Relaxed structures: Fm-3m Al(111) on P63/mmc MnTe(10-12)

12 cells of Al(111) on 2 of MnTe(10-12), with [01-1] along [1-210]; the film is strained by −0.5% and −2.5% in the plane and +1.4% along its normal. The learned potential PET-MAD placed the film on the substrate, for up to three pairs of terminations. DFT then relaxed up to 6 Å on each side of the interface, with the rest of the substrate held and the rest of the film rigid, and the same atoms of each slab alone.

The interface (Al72Mn40Te40), relaxed in r2SCAN+rVV10:
152
Lattice="8.2253 0 0 0 9.6915 0 0 0 50.4" pbc="T T F"
Te 2.058 2.885 6.568
Te 6.171 2.885 6.568
Mn 0.001 1.053 7.209
Mn 4.114 1.053 7.209
Te 2.057 8.469 7.332
Te 6.17 8.469 7.332
Mn 2.054 5.636 7.374
Mn 6.167 5.636 7.374
Te 0.001 5.329 9.257
Te 4.114 5.329 9.257
Mn 2.057 3.224 9.512
Mn 6.169 3.224 9.512
Mn 0.002 8.206 9.538
Mn 4.114 8.206 9.538
Te 0.002 1.311 10.075
Te 4.114 1.311 10.075
Te 2.056 7.89 11.761
Te 6.169 7.89 11.761
Mn 2.056 1.058 12.164
Mn 6.169 1.058 12.164
Mn 0 5.904 12.164
Mn 4.113 5.904 12.164
Te 2.056 3.917 12.566
Te 6.169 3.917 12.566
Te 0 0.817 14.176
Te 4.113 0.817 14.176
Mn 0 3.676 14.579
Mn 4.113 3.676 14.579
Mn 2.056 8.522 14.579
Mn 6.169 8.522 14.579
Te 0 6.535 14.981
Te 4.113 6.535 14.981
Te 2.056 3.435 16.591
Te 6.169 3.435 16.591
Mn 0 1.448 16.994
Mn 4.113 1.448 16.994
Mn 2.056 6.294 16.994
Mn 6.169 6.294 16.994
Te 2.056 9.153 17.396
Te 6.169 9.153 17.396
Te 0 6.052 19.006
Te 4.113 6.052 19.006
Mn 2.056 4.066 19.409
Mn 6.169 4.066 19.409
Mn 0 8.912 19.409
Mn 4.113 8.912 19.409
Te 0 2.079 19.811
Te 4.113 2.079 19.811
Te 2.056 8.67 21.421
Te 6.169 8.67 21.421
Mn 2.056 1.838 21.824
Mn 6.169 1.838 21.824
Mn 0 6.684 21.824
Mn 4.113 6.684 21.824
Te 2.056 4.697 22.226
Te 6.169 4.697 22.226
Te 0 1.597 23.836
Te 4.113 1.597 23.836
Mn 0 4.456 24.239
Mn 4.113 4.456 24.239
Mn 2.056 9.302 24.239
Mn 6.169 9.302 24.239
Te 0.005 7.327 24.701
Te 4.109 7.327 24.7
Te 6.169 4.18 26.235
Te 2.057 4.202 26.3
Mn 0.047 2.155 26.657
Mn 4.067 2.155 26.658
Mn 6.169 7.028 26.744
Mn 2.058 7.033 26.778
Te 6.17 0.204 27.199
Te 2.057 0.155 27.322
Te 4.148 6.813 28.859
Te 8.192 6.813 28.859
Mn 6.169 4.809 29.054
Mn 4.294 9.671 29.342
Mn 8.049 9.672 29.343
Te 4.132 2.899 29.411
Te 8.208 2.903 29.408
Mn 2.059 4.892 29.443
Al 6.182 9.173 31.691
Al 4.814 6.743 31.866
Al 7.554 6.743 31.857
Al 4.826 1.895 31.988
Al 7.542 1.894 31.985
Al 2.071 6.748 32.044
Al 0.71 9.176 31.992
Al 3.432 9.176 31.997
Al 0.71 4.347 32.104
Al 3.432 4.348 32.103
Al 6.184 4.368 32.093
Al 2.07 1.895 32.203
Al 6.184 1.128 34.422
Al 6.184 5.997 34.404
Al 2.071 8.409 34.436
Al 4.822 8.411 34.359
Al 7.545 8.411 34.356
Al 0.685 1.135 34.459
Al 3.456 1.135 34.459
Al 2.071 3.585 34.502
Al 4.815 3.572 34.471
Al 7.552 3.571 34.47
Al 0.699 5.986 34.451
Al 3.443 5.986 34.453
Al 2.071 0.369 36.788
Al 4.812 0.369 36.788
Al 7.554 0.369 36.788
Al 0.7 2.792 36.788
Al 3.441 2.792 36.788
Al 6.183 2.792 36.788
Al 2.071 5.215 36.788
Al 4.812 5.215 36.788
Al 7.554 5.215 36.788
Al 0.7 7.637 36.788
Al 3.441 7.637 36.788
Al 6.183 7.637 36.788
Al 2.071 1.984 39.117
Al 4.812 1.984 39.117
Al 7.554 1.984 39.117
Al 0.7 4.407 39.117
Al 3.441 4.407 39.117
Al 6.183 4.407 39.117
Al 2.071 6.83 39.117
Al 4.812 6.83 39.117
Al 7.554 6.83 39.117
Al 0.7 9.253 39.117
Al 3.441 9.253 39.117
Al 6.183 9.253 39.117
Al 0.704 1.163 41.44
Al 3.446 1.163 41.44
Al 6.187 1.163 41.44
Al 2.075 3.586 41.44
Al 4.816 3.586 41.44
Al 7.558 3.586 41.44
Al 0.704 6.009 41.44
Al 3.446 6.009 41.44
Al 6.187 6.009 41.44
Al 2.075 8.432 41.44
Al 4.816 8.432 41.44
Al 7.558 8.432 41.44
Al 2.074 0.343 43.781
Al 4.815 0.343 43.781
Al 7.557 0.343 43.781
Al 0.703 2.765 43.781
Al 3.444 2.765 43.781
Al 6.186 2.765 43.781
Al 2.074 5.188 43.781
Al 4.815 5.188 43.781
Al 7.557 5.188 43.781
Al 0.703 7.611 43.781
Al 3.444 7.611 43.781
Al 6.186 7.611 43.781

The strained slab of Fm-3m Al(111) alone (Al72), relaxed in r2SCAN+rVV10:
72
Lattice="8.2253 0 0 0 9.6915 0 0 0 25.6" pbc="T T F"
Al 2.071 1.882 6.903
Al 4.812 1.882 6.903
Al 7.554 1.882 6.903
Al 0.7 4.305 6.903
Al 3.442 4.305 6.903
Al 6.183 4.305 6.903
Al 2.071 6.728 6.903
Al 4.812 6.728 6.903
Al 7.554 6.728 6.903
Al 0.7 9.151 6.903
Al 3.442 9.151 6.903
Al 6.183 9.151 6.903
Al 0.699 1.095 9.295
Al 3.44 1.095 9.295
Al 6.182 1.095 9.295
Al 2.069 3.518 9.295
Al 4.811 3.518 9.295
Al 7.553 3.518 9.295
Al 0.699 5.94 9.295
Al 3.44 5.94 9.295
Al 6.182 5.94 9.295
Al 2.069 8.363 9.295
Al 4.811 8.363 9.295
Al 7.553 8.363 9.295
Al 2.069 0.313 11.635
Al 4.811 0.313 11.635
Al 7.552 0.313 11.635
Al 0.698 2.736 11.635
Al 3.44 2.736 11.635
Al 6.181 2.736 11.635
Al 2.069 5.159 11.635
Al 4.811 5.159 11.635
Al 7.552 5.159 11.635
Al 0.698 7.582 11.635
Al 3.44 7.582 11.635
Al 6.181 7.582 11.635
Al 2.069 1.929 13.964
Al 4.811 1.929 13.964
Al 7.552 1.929 13.964
Al 0.698 4.351 13.964
Al 3.44 4.351 13.964
Al 6.181 4.351 13.964
Al 2.069 6.774 13.964
Al 4.811 6.774 13.964
Al 7.552 6.774 13.964
Al 0.698 9.197 13.964
Al 3.44 9.197 13.964
Al 6.181 9.197 13.964
Al 0.702 1.108 16.287
Al 3.444 1.108 16.287
Al 6.186 1.108 16.287
Al 2.073 3.531 16.287
Al 4.815 3.531 16.287
Al 7.557 3.531 16.287
Al 0.702 5.954 16.287
Al 3.444 5.954 16.287
Al 6.186 5.954 16.287
Al 2.073 8.376 16.287
Al 4.815 8.376 16.287
Al 7.557 8.376 16.287
Al 2.072 0.287 18.629
Al 4.814 0.287 18.629
Al 7.556 0.287 18.629
Al 0.701 2.71 18.629
Al 3.443 2.71 18.629
Al 6.185 2.71 18.629
Al 2.072 5.133 18.629
Al 4.814 5.133 18.629
Al 7.556 5.133 18.629
Al 0.701 7.556 18.629
Al 3.443 7.556 18.629
Al 6.185 7.556 18.629
